Relaxed structures: Fm-3m ThP(100) on C2/m Ni3Sn4(001)

4 cells of ThP(100) on 3 of Ni3Sn4(001), with [01-1] along [1-30]; the film is strained by +3.6% and +3.5% in the plane and −0.9% along its normal. The learned potential PET-MAD placed the film on the substrate, for up to three pairs of terminations. DFT then relaxed up to 6 Å on each side of the interface, with the rest of the substrate held and the rest of the film rigid, and the same atoms of each slab alone.

The interface (27 Ni, 16 P, 36 Sn and 16 Th atoms), relaxed in r2SCAN+rVV10:
95
Lattice="-6.0609 -6.0676 0 6.0609 -6.0676 0 0 0 38.4" pbc="T T F"
Sn -2.021 -9.985 7.07
Sn 2.02 -9.985 7.07
Sn 0 -3.917 7.07
Ni 0 -11.572 7.157
Ni -2.02 -5.504 7.157
Ni 2.02 -5.504 7.157
Sn -4.042 -7.096 7.53
Sn -0.002 -7.096 7.53
Sn 4.039 -7.096 7.53
Ni -0.001 -9.399 8.579
Ni -2.022 -3.331 8.579
Ni 2.019 -3.331 8.579
Sn 0 -11.771 9.605
Sn -2.02 -5.703 9.605
Sn 2.021 -5.703 9.605
Sn -2.021 -8.942 10.128
Sn 2.019 -8.942 10.128
Sn -0.001 -2.874 10.128
Ni -4.04 -7.268 10.295
Ni 0 -7.268 10.295
Ni 4.041 -7.268 10.295
Ni -2.02 -6.859 11.928
Ni 2.02 -6.859 11.928
Ni 0 -0.791 11.928
Sn -4.041 -5.152 12.043
Sn 0 -5.152 12.043
Sn 4.041 -5.152 12.043
Sn 0 -8.427 12.675
Sn -2.02 -2.36 12.675
Sn 2.02 -2.36 12.675
Ni 0 -10.773 13.616
Ni -2.02 -4.705 13.616
Ni 2.02 -4.705 13.616
Sn -2.02 -7.05 14.557
Sn 2.02 -7.05 14.557
Sn 0 -0.982 14.557
Sn -4.041 -4.257 15.189
Sn 0 -4.258 15.189
Sn 4.041 -4.257 15.189
Ni 0 -8.619 15.305
Ni -2.02 -2.551 15.305
Ni 2.02 -2.551 15.305
Ni 2.021 -8.251 16.975
Ni -2.015 -8.207 16.968
Sn -0.045 -6.518 17.047
Sn 4.089 -6.518 17.047
Ni -0.004 -2.139 16.968
Sn -4.039 -6.502 17.106
Sn 2.021 -3.74 17.501
Sn 0.004 -9.738 17.806
Sn -2.021 -3.67 17.805
Ni 2.022 -6.094 18.447
Ni 0 -12.11 18.711
Ni -2.016 -6.043 18.71
Sn -2.094 -8.39 19.658
Sn 2.022 -8.309 19.727
Sn 0.079 -2.323 19.657
Ni 2.023 -3.93 19.945
Sn 0.127 -5.562 20.027
Sn 3.918 -5.564 20.028
Sn -4.038 -5.619 20.194
Ni -0.036 -9.952 20.508
Ni -1.977 -3.884 20.508
Th 2.027 -3.849 22.525
P -0.923 -9.91 22.642
Th -1.049 -6.903 22.601
Th 5.104 -6.901 22.6
P -1.085 -3.842 22.641
Th 2.027 -9.755 22.73
P -4.034 -6.864 22.692
P 2.027 -6.837 22.749
Th -1.001 -9.9 25.534
P -1.009 -6.865 25.481
P 5.066 -6.866 25.481
Th -1.004 -3.832 25.533
P 2.028 -3.81 25.452
P 2.028 -9.879 25.557
Th -4.033 -6.84 25.56
Th 2.028 -6.84 25.568
P -1.004 -9.894 28.424
Th 2.03 -9.892 28.416
P -4.035 -6.861 28.424
Th -1.001 -6.858 28.416
P 2.026 -6.861 28.424
Th 5.06 -6.858 28.416
P -1.004 -3.827 28.424
Th 2.03 -3.824 28.416
Th -1.005 -9.901 31.157
Th -4.036 -6.867 31.157
Th 2.025 -6.867 31.157
Th -1.005 -3.833 31.157
P 2.029 -9.899 31.378
P -1.002 -6.866 31.378
P 5.059 -6.866 31.378
P 2.029 -3.832 31.378

The strained slab of Fm-3m ThP(100) alone (16 P and 16 Th atoms), relaxed in r2SCAN+rVV10:
32
Lattice="-6.0609 -6.0676 0 6.0609 -6.0676 0 0 0 22.4" pbc="T T F"
P -0.989 -9.891 6.797
P -4.019 -6.858 6.797
P 2.042 -6.858 6.797
P -0.989 -3.824 6.797
Th 2.041 -9.891 7.007
Th -0.99 -6.858 7.007
Th 5.072 -6.858 7.007
Th 2.041 -3.823 7.007
Th -0.99 -9.888 9.778
P 2.041 -9.888 9.759
Th -4.021 -6.854 9.777
P -0.99 -6.854 9.759
Th 2.04 -6.855 9.778
P 5.071 -6.854 9.759
Th -0.99 -3.821 9.777
P 2.041 -3.82 9.759
P -0.992 -9.887 12.65
Th 2.041 -9.885 12.642
P -4.023 -6.853 12.65
Th -0.989 -6.851 12.642
P 2.038 -6.853 12.65
Th 5.072 -6.851 12.642
P -0.992 -3.819 12.65
Th 2.041 -3.817 12.642
Th -0.993 -9.893 15.383
Th -4.024 -6.86 15.383
Th 2.037 -6.86 15.383
Th -0.993 -3.826 15.383
P 2.041 -9.892 15.604
P -0.99 -6.858 15.604
P 5.071 -6.858 15.604
P 2.041 -3.824 15.604
